Relaxed crystal structures

Ag2GaO4 (I41/amd), relaxed in r2SCAN:
{"group": "I4_1/amd", "origin": 2, "cell": {"a": 5.893, "c": 10.564}, "sites": [["Ga", "4a", 0, 0.75, 0.125], ["Ag", "8d", 0, 0, 0.5], ["O", "16h", 0, 0.4911, 0.2256]]}

Zn3Ga3O8 (R-3m), relaxed in r2SCAN:
{"group": "R-3m", "cell": {"a": 5.902, "c": 14.465}, "sites": [["Zn", "3a", 0, 0, 0], ["Zn", "6c", 0, 0, 0.3747], ["Ga", "9d", 0.5, 0, 0.5], ["O", "6c", 0, 0, 0.239], ["O", "18h", 0.1538, -0.1538, 0.0899]]}

Pd2GaO6 (P42/mnm), relaxed in r2SCAN:
{"group": "P4_2/mnm", "cell": {"a": 4.512, "c": 9.19}, "sites": [["Ga", "2a", 0, 0, 0], ["Pd", "4e", 0, 0, 0.3326], ["O", "4f", 0.3064, 0.3064, 0], ["O", "8j", 0.308, 0.308, 0.3363]]}

Cd10Ga3O16 (R-3m), relaxed in r2SCAN:
{"group": "R-3m", "cell": {"a": 6.458, "c": 31.145}, "sites": [["Cd", "3a", 0, 0, 0], ["Cd", "18h", 0.172, -0.172, 0.079], ["Cd", "9d", 0.5, 0, 0.5], ["Ga", "3b", 0, 0, 0.5], ["Ga", "6c", 0, 0, 0.3094], ["O", "18h", -0.1735, 0.1735, 0.0423], ["O", "6c", 0, 0, 0.3696], ["O", "6c", 0, 0, 0.1228], ["O", "18h", 0.479, -0.479, 0.1298]]}

Ag2GaO3 (C2/m), relaxed in r2SCAN:
{"group": "C2/m", "cell": {"a": 5.272, "b": 3.001, "c": 19.156, "beta": 102.47}, "sites": [["Ag", "2a", 0, 0, 0], ["Ag", "4i", 0.4945, 0, 0.1708], ["Ag", "2c", 0, 0, 0.5], ["Ga", "4i", 0.2047, 0, 0.3348], ["O", "4i", 0.5971, 0, 0.0718], ["O", "4i", 0.4969, 0, 0.2817], ["O", "4i", 0.9131, 0, 0.3877]]}

Ag3Ga2O6 (C2/m), relaxed in r2SCAN:
{"group": "C2/m", "cell": {"a": 5.271, "b": 8.966, "c": 18.742, "beta": 112.29}, "sites": [["Ag", "2a", 0, 0, 0], ["Ag", "4g", 0, 0.3364, 0], ["Ag", "8j", 0.4878, 0.3332, 0.167], ["Ag", "4h", 0, 0.3299, 0.5], ["Ga", "4i", 0.0875, 0, 0.3262], ["Ga", "8j", 0.0867, 0.3374, 0.3242], ["O", "4i", 0.6596, 0, 0.0778], ["O", "8j", 0.657, 0.3255, 0.082], ["O", "4i", 0.3208, 0, 0.2631], ["O", "8j", 0.3568, 0.3268, 0.2629], ["O", "4i", 0.8227, 0, 0.3745], ["O", "8j", 0.8322, 0.3312, 0.3809]]}

Mn2GaO6 (P42/mnm), relaxed in r2SCAN:
{"group": "P4_2/mnm", "cell": {"a": 4.424, "c": 8.654}, "sites": [["Mn", "4e", 0, 0, 0.3332], ["Ga", "2a", 0, 0, 0], ["O", "4f", 0.3112, 0.3112, 0], ["O", "8j", 0.3002, 0.3002, 0.3278]]}

Co2GaO6 (P42/mnm), relaxed in r2SCAN:
{"group": "P4_2/mnm", "cell": {"a": 4.346, "c": 8.644}, "sites": [["Ga", "2a", 0, 0, 0], ["Co", "4e", 0, 0, 0.3335], ["O", "4f", 0.3151, 0.3151, 0], ["O", "8j", 0.2998, 0.2998, 0.3288]]}

Mn2GaO6 (Pnma), relaxed in r2SCAN:
{"group": "Pbnm", "cell": {"a": 4.527, "b": 9.329, "c": 8.644}, "sites": [["Ga", "4c", 0.0049, 0.8559, 0.25], ["Mn", "8d", -0.004, 0.866, 0.5842], ["O", "4c", 0.7891, 0.2086, 0.25], ["O", "8d", 0.7722, 0.215, 0.5765], ["O", "4c", 0.2095, 0.0498, 0.25], ["O", "8d", 0.2004, 0.0411, 0.5787]]}

Mn2GaO6 (Pbcn), relaxed in r2SCAN:
{"group": "Pbcn", "cell": {"a": 12.813, "b": 5.432, "c": 4.814}, "sites": [["Ga", "4c", 0, 0.1655, 0.25], ["Mn", "8d", 0.168, 0.3567, 0.7532], ["O", "8d", 0.0927, 0.3932, 0.4269], ["O", "8d", 0.0782, 0.1267, 0.8982], ["O", "8d", 0.2512, 0.1109, 0.5789]]}

Mn2GaO6 (Pnnm), relaxed in r2SCAN:
{"group": "Pnnm", "cell": {"a": 13.317, "b": 4.454, "c": 2.874}, "sites": [["Ga", "2a", 0, 0, 0], ["Mn", "4g", 0.3339, 0.0219, 0], ["O", "4g", 0.1059, 0.326, 0], ["O", "4g", 0.4312, 0.3062, 0], ["O", "4g", 0.2323, 0.7122, 0]]}
